Relaxed structures from a DFT study of an adatom of Ge on free-standing monolayer GeSe (puckered)

They can include metastable forms and reference structures, such as a clean host or a free molecule. Learned potentials proposed many of the starting structures, and made any amorphous part.

A slab (Ge51Se50, charge +1, net moment 1 μB), relaxed in HSE06:
101
Lattice="18.9911 0 0 0 23.0254 0 0 0 19" pbc="T T F"
Ge 0.024 22.997 7.423
Ge 0.04 18.215 7.54
Ge 15.155 0.085 7.649
Ge 3.794 -0.002 7.731
Ge 11.341 0.021 7.688
Ge 3.822 4.611 7.715
Ge 7.581 4.575 7.722
Ge 11.345 4.58 7.696
Ge 0 4.684 7.698
Ge 15.11 4.672 7.665
Ge 0.007 9.179 7.7
Ge 3.819 9.18 7.718
Ge 7.593 9.167 7.729
Ge 11.358 9.182 7.723
Ge 15.167 9.181 7.704
Ge 0.001 13.728 7.685
Ge 15.182 13.712 7.68
Ge 3.829 13.766 7.707
Ge 7.623 13.798 7.73
Ge 11.408 13.758 7.712
Ge 3.822 18.344 7.72
Ge 7.622 18.402 7.712
Ge 15.236 18.394 7.699
Ge 11.433 18.455 7.736
Se 17.13 21.33 7.653
Ge 7.549 22.991 7.725
Se 5.683 2.842 7.842
Se 9.466 2.83 7.827
Se 1.887 2.902 7.825
Se 13.267 2.861 7.793
Se 17.049 2.973 7.755
Se 1.915 7.449 7.827
Se 9.477 7.429 7.841
Se 17.083 7.449 7.802
Se 13.261 7.451 7.815
Se 1.919 12.029 7.818
Se 13.279 11.999 7.833
Se 17.086 11.993 7.809
Se 1.936 16.543 7.753
Se 5.735 16.636 7.8
Se 17.072 16.597 7.796
Se 9.474 21.28 7.826
Se 13.306 21.35 7.772
Se 5.698 7.429 7.854
Se 9.511 12.048 7.862
Se 5.736 12.054 7.853
Se 9.554 16.712 7.857
Se 13.342 16.725 7.901
Se 1.834 21.319 7.866
Se 5.644 21.262 7.876
Se 18.9 0.754 9.87
Se 0.014 18.813 10.02
Ge 17.278 20.577 9.96
Se 15.203 0.605 10.103
Se 15.165 5.168 10.137
Se 15.195 14.291 10.144
Se 18.989 14.295 10.145
Se 7.575 0.54 10.183
Se 11.381 0.547 10.155
Se 3.762 0.585 10.182
Ge 16.949 2.48 10.195
Se 3.782 5.133 10.183
Se 7.586 5.124 10.186
Se 11.378 5.129 10.157
Se 18.975 5.183 10.157
Se 0.006 9.727 10.16
Se 3.811 9.75 10.175
Se 7.601 9.736 10.189
Se 11.381 9.723 10.189
Se 15.184 9.714 10.168
Se 3.82 14.349 10.164
Se 7.63 14.395 10.18
Se 11.426 14.365 10.172
Ge 1.906 16.036 10.231
Se 3.796 18.853 10.186
Se 7.606 18.962 10.173
Se 11.459 19.073 10.183
Se 15.295 19.147 10.178
Ge 13.296 20.871 10.24
Ge 5.708 2.297 10.303
Ge 9.466 2.277 10.287
Ge 13.25 2.307 10.252
Ge 1.983 2.411 10.268
Ge 1.9 6.903 10.286
Ge 5.703 6.865 10.31
Ge 9.483 6.863 10.298
Ge 13.249 6.892 10.27
Ge 17.064 6.917 10.261
Ge 13.286 11.445 10.298
Ge 17.087 11.448 10.275
Ge 1.905 11.47 10.28
Ge 5.714 11.479 10.31
Ge 9.496 11.467 10.322
Ge 13.334 16.046 10.342
Ge 17.093 16.001 10.27
Ge 5.701 16.126 10.269
Ge 9.529 16.11 10.312
Ge 5.648 20.617 10.33
Ge 1.75 20.662 10.293
Ge 9.48 20.735 10.29
Ge 18.626 22.013 11.577

A slab (Ge51Se50), relaxed in HSE06:
101
Lattice="18.9911 0 0 0 23.0254 0 0 0 19" pbc="T T F"
Ge 18.975 4.567 7.42
Ge 7.69 4.614 7.643
Ge 3.826 4.653 7.606
Ge 7.688 9.181 7.587
Ge 11.446 9.171 7.633
Ge 15.185 9.206 7.648
Ge 0.014 9.288 7.618
Ge 3.913 9.309 7.564
Ge 3.82 13.786 7.575
Ge 7.644 13.829 7.593
Ge 11.419 13.824 7.613
Ge 15.188 13.815 7.617
Ge 18.979 13.793 7.594
Ge 3.784 18.315 7.581
Ge 7.558 18.315 7.569
Ge 0.007 18.381 7.644
Ge 11.345 18.411 7.638
Ge 11.337 22.916 7.648
Ge 3.761 0.009 7.689
Se 1.858 2.886 7.685
Se 5.713 2.931 7.735
Se 5.755 7.487 7.704
Se 1.979 7.615 7.682
Se 1.896 12.055 7.67
Se 5.74 12.072 7.657
Se 9.539 12.085 7.7
Se 13.311 12.073 7.741
Se 17.078 12.065 7.724
Se 1.889 16.6 7.703
Se 5.665 16.575 7.676
Se 9.447 16.596 7.664
Se 13.283 16.702 7.725
Se 17.078 16.693 7.738
Ge 15.167 18.45 7.68
Se 13.199 21.13 7.677
Ge 18.929 22.922 7.696
Ge 7.551 23.018 7.676
Se 9.555 2.843 7.811
Ge 11.535 4.493 7.75
Ge 15.26 4.517 7.819
Se 9.566 7.429 7.762
Se 13.332 7.441 7.809
Se 17.115 7.506 7.778
Se 9.396 21.245 7.767
Se 17.091 21.16 7.757
Se 1.9 21.276 7.812
Se 5.634 21.317 7.826
Ge 15.121 22.886 7.78
Se 13.411 2.754 8
Se 17.239 2.92 8.126
Se 0.163 5.432 9.827
Ge 1.704 2.168 10.02
Se 3.827 5.244 10.041
Se 3.857 9.83 10.025
Se 7.642 9.788 10.031
Se 3.8 14.296 10.04
Se 3.794 18.861 10.048
Se 7.525 18.872 10.037
Se 11.317 0.413 10.122
Se 7.533 0.61 10.122
Se 3.747 0.737 10.149
Se 7.64 5.178 10.095
Ge 2.081 7.127 10.132
Se 0.03 9.815 10.069
Se 11.417 9.787 10.079
Se 15.215 9.777 10.103
Ge 1.942 11.553 10.133
Ge 5.768 11.554 10.115
Se 7.605 14.34 10.053
Se 18.982 14.339 10.054
Se 11.398 14.395 10.065
Se 15.187 14.391 10.067
Ge 5.692 16.04 10.144
Ge 9.49 16.126 10.133
Se 0.03 18.891 10.108
Se 11.305 18.884 10.074
Se 15.169 18.978 10.142
Se 15.053 0.072 10.231
Se 0.026 0.388 10.202
Ge 5.72 2.43 10.202
Se 11.443 5.161 10.178
Se 15.25 5.251 10.227
Ge 5.769 6.938 10.163
Ge 9.555 6.897 10.227
Ge 17.064 7.05 10.231
Ge 9.523 11.527 10.156
Ge 13.302 11.518 10.196
Ge 17.104 11.534 10.184
Ge 1.908 16.045 10.16
Ge 13.282 16.139 10.176
Ge 17.095 16.1 10.183
Ge 5.663 20.592 10.248
Ge 9.443 20.587 10.217
Ge 17.095 20.648 10.219
Ge 13.295 20.795 10.177
Ge 9.519 2.238 10.26
Ge 13.297 6.936 10.281
Ge 1.919 20.596 10.255
Ge 13.369 1.936 10.422
Ge 17.399 2.38 10.613
Ge 0.48 3.703 11.58

A slab (Ge51Se50), relaxed in HSE06:
101
Lattice="18.9911 0 0 0 23.0254 0 0 0 19" pbc="T T F"
Se 17.077 3 7.194
Ge 15.122 22.815 7.226
Ge 18.793 0.026 7.332
Ge 15.154 4.691 7.385
Se 17.076 21.154 7.388
Ge 11.366 22.926 7.432
Se 13.296 2.901 7.463
Ge 0.137 4.462 7.468
Ge 11.351 4.593 7.476
Ge 11.37 18.334 7.543
Ge 15.197 18.351 7.523
Se 13.228 21.137 7.526
Se 9.461 2.849 7.636
Ge 7.526 4.551 7.608
Ge 0.008 9.172 7.633
Ge 7.61 9.221 7.594
Ge 11.388 9.209 7.574
Ge 15.225 9.167 7.586
Ge 0.012 13.786 7.636
Ge 7.562 13.785 7.642
Ge 11.395 13.801 7.601
Ge 15.201 13.781 7.58
Ge 0.03 18.368 7.571
Ge 7.571 18.399 7.623
Ge 7.559 22.95 7.592
Ge 3.698 4.414 7.71
Se 5.701 7.495 7.678
Se 9.496 7.469 7.684
Se 13.29 7.476 7.665
Ge 3.78 9.198 7.657
Se 9.479 12.08 7.722
Se 13.296 12.055 7.696
Se 17.104 12.055 7.724
Ge 3.798 13.776 7.661
Se 9.455 16.619 7.703
Se 13.295 16.623 7.671
Se 17.113 16.643 7.684
Ge 3.752 18.436 7.674
Se 9.468 21.218 7.66
Ge 3.738 0.067 7.824
Se 1.893 7.437 7.772
Se 17.126 7.42 7.763
Se 1.905 12.048 7.774
Se 5.679 12.022 7.785
Se 1.916 16.632 7.765
Se 5.642 16.709 7.784
Se 5.631 21.266 7.768
Se 5.663 2.787 7.872
Se 1.738 21.494 7.977
Se 1.837 2.662 8.102
Ge 17.577 1.533 9.167
Se 15.311 0.494 9.635
Se 11.502 0.552 9.863
Ge 13.434 2.276 9.89
Se 11.418 5.098 9.947
Se 15.18 5.057 9.881
Ge 17.091 20.77 9.895
Se 18.915 4.982 9.956
Se 7.616 5.182 10.042
Se 15.191 9.741 10.036
Se 11.4 9.76 10.033
Se 15.192 14.356 10.031
Se 11.416 18.936 9.989
Se 15.215 19.006 9.96
Se 18.929 18.97 10.01
Ge 13.291 20.694 10.014
Se 7.709 0.481 10.05
Ge 9.585 2.248 10.081
Se 3.851 5.26 10.109
Ge 13.312 6.815 10.102
Ge 9.544 6.863 10.13
Ge 5.763 6.977 10.132
Se 3.782 9.707 10.126
Se 7.619 9.739 10.067
Se 18.977 9.757 10.08
Ge 13.302 11.485 10.149
Se 3.793 14.358 10.115
Se 7.574 14.372 10.092
Se 11.398 14.363 10.055
Se 18.977 14.356 10.089
Ge 13.299 16.093 10.135
Se 3.731 19.037 10.13
Se 7.614 18.955 10.069
Ge 9.518 20.671 10.127
Ge 17.042 6.762 10.19
Ge 1.909 6.862 10.208
Ge 5.702 11.444 10.232
Ge 1.889 11.469 10.226
Ge 9.508 11.491 10.174
Ge 17.075 11.486 10.177
Ge 1.888 16.087 10.218
Ge 5.677 16.105 10.234
Ge 9.488 16.098 10.163
Ge 17.082 16.096 10.153
Ge 5.689 20.714 10.216
Se 3.945 0.421 10.31
Ge 5.811 2.163 10.33
Ge 1.788 20.728 10.364
Ge 2.354 2.446 10.68
Ge 17.77 2.899 11.303
Se 0.549 1.303 11.806

A slab (Ge51Se50, charge -1, net moment 1 μB), relaxed in r2SCAN+rVV10:
101
Lattice="18.8253 0 0 0 23.1651 0 0 0 19" pbc="T T F"
Ge 7.534 13.841 7.423
Ge 11.291 13.84 7.423
Ge 0 23.089 7.375
Ge 7.554 4.57 7.531
Ge 11.271 4.57 7.531
Ge 0.001 4.698 7.532
Ge 3.842 4.677 7.521
Ge 14.983 4.678 7.521
Ge 0 9.261 7.476
Ge 3.774 9.263 7.465
Ge 7.539 9.297 7.457
Ge 11.286 9.298 7.458
Ge 15.051 9.262 7.465
Se 5.611 12.142 7.544
Se 9.412 12.057 7.477
Se 13.214 12.142 7.544
Ge 0 13.914 7.549
Ge 3.756 13.908 7.504
Ge 15.069 13.907 7.504
Ge 7.535 18.441 7.504
Ge 11.29 18.441 7.504
Se 1.884 7.526 7.603
Se 5.659 7.54 7.591
Se 13.166 7.54 7.591
Se 16.941 7.526 7.603
Se 9.412 7.56 7.586
Se 1.877 12.163 7.61
Se 16.948 12.163 7.61
Se 5.68 16.685 7.554
Se 9.413 16.722 7.587
Se 13.145 16.683 7.553
Se 9.413 2.829 7.737
Se 5.657 2.88 7.733
Se 13.168 2.88 7.733
Se 1.926 2.994 7.686
Se 16.899 2.994 7.684
Se 1.853 16.774 7.734
Se 16.972 16.773 7.733
Ge 3.794 18.47 7.68
Ge 15.031 18.469 7.678
Ge 3.721 23.105 7.704
Ge 7.475 23.081 7.662
Ge 11.351 23.082 7.662
Ge 15.105 23.105 7.703
Ge -0.001 18.54 7.811
Se 9.413 21.403 7.751
Se 5.58 21.372 7.868
Se 13.246 21.373 7.867
Se 1.785 21.461 7.988
Se 17.04 21.461 7.989
Se 0.001 0.912 9.756
Se 0 9.843 9.927
Se 3.768 9.842 9.911
Se 15.057 9.842 9.911
Se 7.53 9.877 9.9
Se 11.295 9.877 9.9
Se 7.535 14.356 9.863
Se 11.291 14.354 9.863
Se 0 5.283 9.973
Se 3.792 5.284 9.966
Se 7.547 5.267 9.954
Se 11.278 5.267 9.954
Se 15.033 5.283 9.966
Ge 5.685 7.013 10.05
Ge 9.412 7.006 10.045
Ge 13.14 7.013 10.05
Ge 5.646 11.596 10.004
Ge 9.413 11.637 9.951
Ge 13.179 11.596 10.004
Se 0 14.41 10.009
Se 3.79 14.445 9.962
Se 15.035 14.444 9.962
Ge 9.413 16.047 10.037
Ge 5.652 16.221 10.027
Ge 13.173 16.221 10.026
Se 7.569 18.972 9.98
Se 11.257 18.974 9.98
Se 7.523 0.561 10.098
Se 11.302 0.56 10.098
Se 3.745 0.663 10.119
Se 15.081 0.664 10.118
Ge 1.986 2.516 10.148
Ge 16.841 2.516 10.147
Ge 1.899 7.009 10.064
Ge 16.927 7.009 10.064
Ge 1.888 11.574 10.051
Ge 16.937 11.574 10.051
Se 3.891 18.756 10.121
Se 14.935 18.754 10.118
Ge 5.682 2.332 10.204
Ge 9.413 2.277 10.204
Ge 13.144 2.332 10.203
Ge 1.897 16.149 10.165
Ge 16.928 16.149 10.164
Ge 9.413 20.702 10.174
Se -0.001 18.92 10.326
Ge 5.602 20.565 10.294
Ge 13.226 20.566 10.293
Ge 1.625 20.879 10.454
Ge 17.199 20.881 10.457
Ge 0.002 22.49 11.625

A slab (Ge51Se50, charge -1, net moment 1 μB), relaxed in r2SCAN+rVV10:
101
Lattice="18.8253 0 0 0 23.1651 0 0 0 19" pbc="T T F"
Ge 14.998 22.986 7.35
Ge 18.65 0.08 7.483
Se 16.935 3.034 7.49
Ge 11.287 18.448 7.545
Se 16.932 21.323 7.485
Ge 11.287 23.096 7.535
Se 13.197 2.939 7.645
Ge 11.26 4.616 7.636
Ge 15.054 4.725 7.579
Ge 15.053 9.246 7.613
Ge 0.018 13.88 7.635
Ge 7.511 13.885 7.646
Ge 11.274 13.871 7.601
Ge 15.071 13.862 7.583
Ge 7.527 18.513 7.617
Ge 15.064 18.489 7.55
Se 13.116 21.298 7.594
Ge 0.188 4.439 7.708
Ge 0.037 9.244 7.678
Ge 3.771 9.219 7.721
Ge 7.482 9.174 7.689
Ge 11.26 9.218 7.656
Se 13.173 12.146 7.719
Se 16.962 12.141 7.75
Ge 3.77 13.893 7.676
Se 9.398 16.731 7.692
Se 13.19 16.733 7.669
Se 16.984 16.811 7.717
Ge 0.044 18.565 7.662
Ge 3.753 18.572 7.687
Se 9.407 21.388 7.731
Ge 7.506 23.114 7.701
Se 9.379 2.881 7.805
Ge 7.428 4.553 7.784
Se 9.385 7.474 7.834
Se 13.163 7.519 7.79
Se 16.956 7.536 7.768
Se 9.386 12.144 7.763
Se 1.896 12.154 7.805
Se 5.636 12.154 7.817
Se 1.896 16.8 7.798
Se 5.623 16.812 7.755
Se 5.614 21.416 7.822
Se 5.607 7.447 7.886
Se 1.9 7.514 7.883
Ge 3.716 0.09 7.958
Se 5.601 2.773 8.049
Ge 3.551 4.288 7.963
Se 1.74 21.644 8.063
Se 1.732 2.568 8.525
Ge 17.468 1.442 9.407
Se 15.153 0.455 9.779
Se 11.415 0.55 9.979
Se 11.3 14.465 10.044
Se 15.069 14.471 10.024
Se 11.323 19.031 9.995
Se 15.064 19.1 9.987
Ge 16.924 20.91 9.99
Ge 13.338 2.262 10.058
Se 11.32 5.156 10.101
Se 15.086 5.169 10.057
Se 18.761 5.245 10.104
Se 7.525 9.83 10.125
Se 11.289 9.854 10.092
Se 15.051 9.855 10.06
Se 18.815 9.859 10.124
Se 3.767 14.503 10.121
Se 7.522 14.503 10.085
Se 18.818 14.486 10.08
Ge 13.185 16.198 10.13
Se 7.575 19.048 10.063
Se 3.758 19.111 10.13
Se 18.773 19.14 10.11
Ge 13.176 20.792 10.071
Se 7.657 0.468 10.171
Ge 9.504 2.228 10.237
Se 7.532 5.177 10.22
Ge 13.205 6.882 10.242
Ge 16.912 6.959 10.222
Se 3.763 9.856 10.162
Ge 9.4 11.572 10.217
Ge 13.174 11.586 10.176
Ge 16.929 11.584 10.208
Ge 1.875 16.227 10.238
Ge 9.42 16.215 10.155
Ge 16.938 16.218 10.169
Ge 5.643 16.251 10.212
Ge 9.448 20.76 10.178
Se 3.729 5.193 10.308
Ge 1.838 6.926 10.341
Ge 5.626 6.897 10.349
Ge 9.434 6.885 10.287
Ge 1.876 11.583 10.261
Ge 5.654 11.573 10.27
Ge 5.652 20.815 10.259
Se 3.942 0.353 10.435
Ge 1.817 20.889 10.445
Ge 5.73 2.117 10.496
Ge 1.882 2.076 11.168
Se 0.411 0.167 11.628
Ge 18.007 2.36 11.65

A slab (Ge51Se50, charge -1, net moment 1 μB), relaxed in r2SCAN+rVV10:
101
Lattice="18.8253 0 0 0 23.1651 0 0 0 19" pbc="T T F"
Ge 0.088 4.589 7.344
Se 1.891 2.921 7.433
Ge 3.737 4.526 7.363
Ge 15.028 4.615 7.415
Ge 0.014 9.216 7.392
Ge 3.767 9.222 7.398
Ge 7.496 9.239 7.413
Ge 11.264 9.235 7.402
Ge 15.072 9.233 7.407
Ge 7.536 13.899 7.439
Ge 11.302 13.867 7.419
Ge 15.068 13.873 7.443
Ge 0.05 23.114 7.384
Ge 7.454 4.49 7.479
Ge 11.254 4.577 7.459
Se 1.893 7.493 7.519
Se 9.378 7.506 7.543
Se 13.166 7.516 7.526
Se 16.947 7.509 7.546
Se 9.414 12.139 7.523
Se 13.191 12.136 7.533
Se 5.634 12.188 7.548
Ge 0.004 13.905 7.477
Ge 3.761 13.924 7.47
Ge 7.551 18.501 7.497
Ge 11.321 18.505 7.503
Ge 15.095 0 7.585
Se 13.153 2.873 7.628
Se 16.92 2.907 7.569
Se 5.639 7.509 7.569
Se 1.887 12.181 7.568
Se 16.957 12.155 7.553
Se 5.669 16.766 7.59
Se 9.443 16.773 7.582
Se 13.194 16.768 7.595
Ge 3.794 18.54 7.638
Ge 15.067 18.527 7.57
Ge 7.512 23.127 7.616
Ge 11.313 23.121 7.566
Se 5.601 2.748 7.688
Se 9.395 2.833 7.654
Se 1.87 16.827 7.693
Se 16.958 16.796 7.674
Ge 18.812 18.551 7.665
Se 9.424 21.403 7.706
Se 13.22 21.423 7.729
Ge 3.717 0.036 7.799
Se 5.614 21.431 7.778
Se 17 21.472 7.795
Se 1.827 21.437 7.903
Se 18.815 0.908 9.754
Se 0.024 5.172 9.842
Se 3.739 5.162 9.856
Se 7.498 5.188 9.903
Se 11.274 5.239 9.892
Se 15.053 5.227 9.864
Se 0.01 9.817 9.851
Se 3.762 9.833 9.854
Se 11.284 9.821 9.851
Se 15.063 9.818 9.859
Se 7.52 9.851 9.86
Se -0.001 14.434 9.943
Se 7.545 14.439 9.889
Se 11.309 14.422 9.874
Se 15.054 14.416 9.904
Se 3.776 14.472 9.933
Se 11.301 0.577 10.006
Se 15.072 0.669 10.016
Ge 16.84 2.54 10.04
Ge 1.892 6.886 9.99
Ge 5.583 6.889 10.03
Ge 9.361 6.935 9.999
Ge 17 6.906 10.004
Ge 13.167 6.96 9.979
Ge 1.883 11.548 10.009
Ge 13.176 11.54 9.984
Ge 16.955 11.537 9.997
Ge 5.633 11.567 9.995
Ge 9.407 11.569 9.975
Ge 9.43 16.146 10.031
Ge 5.657 16.218 10.045
Ge 13.186 16.164 10.04
Se 7.587 19.014 9.958
Se 11.32 19.041 9.97
Se 15.047 19.028 10.016
Se 7.554 0.582 10.061
Ge 9.42 2.307 10.125
Ge 13.146 2.341 10.1
Ge 16.926 16.141 10.105
Ge 1.883 16.173 10.12
Se 3.855 18.942 10.098
Ge 9.438 20.755 10.137
Ge 5.626 2.287 10.174
Se 18.775 19.024 10.162
Ge 5.67 20.7 10.217
Ge 13.207 20.753 10.167
Se 3.904 0.386 10.265
Ge 1.734 20.797 10.307
Ge 17.016 20.864 10.292
Ge 1.88 1.438 11.361
Ge 0.351 22.514 11.656

A slab (Ge51Se50, charge -1, net moment 1 μB), relaxed in HSE06:
101
Lattice="18.9911 0 0 0 23.0254 0 0 0 19" pbc="T T F"
Ge 15.136 22.846 7.318
Se 17.077 21.17 7.404
Ge 18.814 0.066 7.468
Se 17.097 2.975 7.511
Ge 15.186 9.193 7.535
Ge 0.018 13.801 7.548
Ge 11.374 13.796 7.507
Ge 15.202 13.779 7.492
Ge 11.394 18.336 7.471
Ge 7.598 18.406 7.547
Ge 15.201 18.379 7.482
Se 13.236 21.157 7.526
Ge 11.388 22.955 7.491
Se 13.321 2.912 7.601
Ge 11.362 4.585 7.595
Ge 15.206 4.685 7.554
Ge 7.548 9.115 7.6
Ge 0.037 9.196 7.601
Ge 3.799 9.164 7.638
Ge 11.354 9.153 7.563
Se 9.469 12.067 7.641
Se 13.286 12.061 7.6
Se 17.113 12.057 7.635
Ge 3.803 13.818 7.585
Ge 7.578 13.811 7.551
Se 9.486 16.618 7.58
Se 13.311 16.618 7.566
Se 5.675 16.702 7.65
Se 17.132 16.694 7.618
Ge 0.039 18.451 7.593
Ge 3.792 18.463 7.627
Se 9.46 2.846 7.746
Ge 0.191 4.382 7.711
Ge 7.482 4.509 7.736
Se 9.463 7.405 7.74
Se 13.278 7.457 7.693
Se 17.105 7.487 7.684
Se 1.914 12.074 7.691
Se 5.686 12.076 7.699
Se 1.916 16.688 7.694
Se 9.497 21.24 7.657
Ge 7.574 22.965 7.656
Se 5.657 7.393 7.793
Se 1.912 7.46 7.798
Se 5.668 21.264 7.752
Ge 3.743 0.072 7.935
Ge 3.562 4.228 7.932
Se 5.638 2.722 8.006
Se 1.753 21.476 8.015
Se 1.742 2.512 8.542
Ge 17.62 1.382 9.427
Se 15.282 0.411 9.757
Se 11.515 0.526 9.938
Se 15.2 14.359 9.937
Se 11.429 18.882 9.927
Se 15.197 18.958 9.927
Ge 17.075 20.764 9.904
Ge 13.453 2.235 10.011
Se 15.207 5.165 10.019
Se 7.592 9.773 10.03
Se 11.383 9.792 9.994
Se 15.178 9.798 9.978
Se 18.982 9.805 10.046
Se 3.802 14.404 10.033
Se 7.592 14.403 9.993
Se 11.4 14.362 9.953
Se 18.984 14.381 9.996
Ge 9.504 16.118 10.044
Ge 13.302 16.092 10.026
Se 7.653 18.895 9.998
Se 18.928 18.981 10.047
Ge 13.293 20.649 9.999
Se 7.734 0.429 10.128
Se 11.415 5.126 10.052
Se 18.924 5.233 10.082
Ge 17.061 6.952 10.145
Se 3.799 9.802 10.076
Ge 1.896 11.53 10.15
Ge 9.483 11.515 10.097
Ge 13.282 11.528 10.059
Ge 17.076 11.53 10.096
Ge 1.894 16.127 10.134
Ge 17.084 16.11 10.07
Ge 5.697 16.154 10.106
Se 3.803 18.953 10.08
Ge 9.535 20.611 10.102
Ge 9.586 2.206 10.178
Se 7.591 5.143 10.163
Ge 9.507 6.853 10.2
Ge 13.308 6.871 10.154
Ge 5.707 11.519 10.153
Ge 5.705 20.671 10.189
Se 3.759 5.176 10.253
Ge 1.855 6.915 10.263
Ge 5.673 6.873 10.259
Se 3.992 0.293 10.41
Ge 1.832 20.727 10.395
Ge 5.785 2.066 10.451
Ge 1.935 2.036 11.174
Se 0.475 0.137 11.672
Ge 18.203 2.301 11.682

A slab (Ge51Se50, charge -2), relaxed in r2SCAN+rVV10:
101
Lattice="18.8253 0 0 0 23.1651 0 0 0 19" pbc="T T F"
Ge 3.736 4.526 7.337
Ge 0.076 4.616 7.295
Ge 0.018 9.24 7.34
Ge 3.76 9.246 7.345
Ge 7.486 9.271 7.349
Ge 11.253 9.281 7.331
Ge 15.071 9.259 7.342
Se 1.875 2.944 7.4
Ge 7.435 4.463 7.443
Ge 11.237 4.556 7.407
Ge 14.992 4.648 7.351
Se 13.156 7.55 7.434
Se 9.429 12.113 7.416
Ge 7.543 13.903 7.379
Ge 11.31 13.86 7.354
Ge 15.082 13.905 7.421
Ge 7.566 18.462 7.448
Ge 0.088 23.067 7.449
Se 16.886 2.96 7.518
Se 1.89 7.51 7.459
Se 5.63 7.532 7.504
Se 9.37 7.542 7.462
Se 16.951 7.533 7.473
Se 13.219 12.147 7.458
Se 1.882 12.222 7.536
Se 5.617 12.208 7.476
Se 16.964 12.18 7.516
Ge 0.002 13.952 7.487
Ge 3.76 13.969 7.45
Se 5.7 16.71 7.486
Se 9.462 16.746 7.521
Se 13.199 16.754 7.549
Ge 11.329 18.485 7.479
Se 9.38 2.811 7.642
Se 13.145 2.876 7.602
Ge 3.801 18.503 7.649
Ge 15.071 18.551 7.641
Ge 7.477 23.09 7.648
Ge 11.337 23.104 7.585
Ge 15.142 23.127 7.63
Se 5.582 2.738 7.71
Se 1.839 16.833 7.71
Se 16.981 16.844 7.726
Se 9.427 21.405 7.71
Se 5.599 21.379 7.84
Se 13.243 21.412 7.777
Ge -0.002 18.63 7.859
Se 17.047 21.464 7.944
Ge 3.685 23.129 7.894
Se 1.806 21.439 8.235
Se 18.764 1.022 9.742
Se 0.013 5.207 9.79
Se 3.734 5.197 9.818
Se 7.498 5.227 9.843
Se 11.262 5.277 9.818
Se 15.028 5.286 9.79
Se 0.012 9.835 9.799
Se 11.284 9.847 9.774
Se 15.064 9.824 9.794
Se 3.76 9.856 9.795
Se 7.516 9.881 9.789
Se 7.563 14.394 9.814
Se 11.321 14.383 9.805
Ge 1.883 6.916 9.93
Ge 16.987 6.943 9.931
Ge 9.358 6.974 9.915
Ge 13.145 7.013 9.886
Ge 16.952 11.548 9.948
Ge 5.633 11.599 9.92
Ge 9.404 11.611 9.874
Ge 13.18 11.556 9.907
Se 15.051 14.42 9.881
Se 3.796 14.497 9.908
Se 7.621 18.953 9.919
Se 11.306 19.005 9.947
Se 11.303 0.588 10.013
Se 15.07 0.711 10.03
Ge 16.811 2.613 10.002
Ge 5.582 6.923 9.964
Ge 1.883 11.57 9.963
Se 18.82 14.438 9.952
Ge 9.431 16.086 9.969
Ge 13.183 16.17 9.992
Ge 5.652 16.285 9.964
Se 7.554 0.579 10.082
Ge 9.414 2.302 10.116
Ge 13.143 2.36 10.081
Ge 1.894 16.185 10.127
Ge 16.922 16.157 10.134
Se 3.926 18.731 10.085
Se 15.012 18.953 10.073
Ge 9.436 20.71 10.127
Ge 5.631 2.298 10.204
Ge 13.22 20.683 10.21
Se 3.928 0.408 10.328
Ge 5.642 20.544 10.254
Se 18.81 18.958 10.37
Ge 17.185 20.898 10.472
Ge 1.658 20.933 10.691
Ge 1.836 1.391 11.393
Ge 0.086 22.671 11.705

A slab (Ge51Se50, charge -2), relaxed in r2SCAN+rVV10:
101
Lattice="18.8253 0 0 0 23.1651 0 0 0 19" pbc="T T F"
Ge 15 23.038 7.243
Ge 11.308 18.411 7.316
Se 16.945 21.388 7.343
Ge 11.274 13.9 7.417
Ge 15.085 13.852 7.398
Se 9.417 16.692 7.434
Se 13.231 16.714 7.448
Ge 7.537 18.537 7.437
Ge 15.085 18.497 7.367
Se 13.129 21.301 7.403
Ge 11.296 23.08 7.376
Ge 18.666 0.167 7.503
Se 13.199 2.941 7.547
Se 16.926 2.988 7.518
Ge 11.266 4.611 7.531
Ge 15.095 4.692 7.483
Ge 0.043 9.228 7.546
Ge 7.466 9.159 7.55
Ge 11.243 9.21 7.506
Ge 15.048 9.255 7.472
Se 13.176 12.148 7.527
Ge 0.029 13.885 7.472
Ge 3.763 13.914 7.511
Ge 7.498 13.923 7.466
Se 17.002 16.822 7.54
Ge 0.042 18.608 7.526
Se 9.44 21.351 7.535
Ge 7.537 23.07 7.516
Se 16.948 7.547 7.64
Ge 3.763 9.2 7.592
Se 16.983 12.135 7.58
Se 1.902 12.162 7.649
Se 9.372 12.18 7.578
Se 1.9 16.851 7.641
Se 5.598 16.861 7.562
Ge 3.75 18.648 7.558
Se 5.651 21.369 7.567
Se 9.372 2.884 7.687
Ge 0.173 4.374 7.672
Ge 7.383 4.509 7.704
Se 9.368 7.464 7.717
Se 13.155 7.53 7.661
Se 5.628 12.177 7.651
Ge 3.718 0.072 7.849
Se 5.597 7.435 7.782
Se 1.9 7.496 7.779
Ge 3.505 4.211 7.938
Se 1.72 21.645 7.94
Se 5.581 2.72 8.008
Se 1.697 2.54 8.613
Ge 17.53 1.354 9.56
Se 15.1 0.396 9.681
Se 11.41 0.518 9.827
Se 11.305 14.491 9.847
Se 15.082 14.465 9.833
Se 11.35 18.969 9.762
Se 15.067 19.097 9.8
Ge 16.914 20.93 9.833
Se 11.274 9.897 9.926
Se 15.044 9.889 9.912
Se 0.002 14.507 9.912
Se 3.766 14.542 9.946
Se 7.516 14.56 9.893
Ge 13.201 16.203 9.913
Ge 9.42 16.28 9.907
Se 7.598 19.001 9.863
Ge 13.168 20.771 9.871
Se 7.704 0.381 9.999
Ge 13.337 2.216 9.954
Se 11.31 5.167 9.991
Se 15.07 5.204 9.963
Se 18.736 5.284 10.046
Se 3.767 9.884 10.021
Se 7.521 9.871 9.967
Se 18.82 9.876 9.986
Ge 9.392 11.618 10.032
Ge 13.167 11.625 9.987
Ge 16.934 11.603 10.042
Ge 16.938 16.226 9.985
Ge 5.641 16.309 10.014
Se 3.764 19.179 9.997
Se 18.758 19.153 9.969
Ge 9.462 20.679 9.98
Ge 5.621 20.953 10.045
Ge 9.501 2.173 10.102
Se 7.519 5.169 10.129
Ge 13.192 6.903 10.12
Ge 16.898 6.992 10.107
Ge 1.878 11.602 10.106
Ge 5.65 11.608 10.102
Ge 1.875 16.261 10.069
Se 3.72 5.197 10.246
Ge 1.823 6.938 10.247
Ge 9.418 6.88 10.173
Se 3.989 0.147 10.291
Ge 5.613 6.89 10.25
Ge 1.801 20.927 10.327
Ge 5.721 1.94 10.425
Ge 1.526 2.23 11.303
Se 0.324 0.112 11.653
Ge 17.85 2.334 11.757
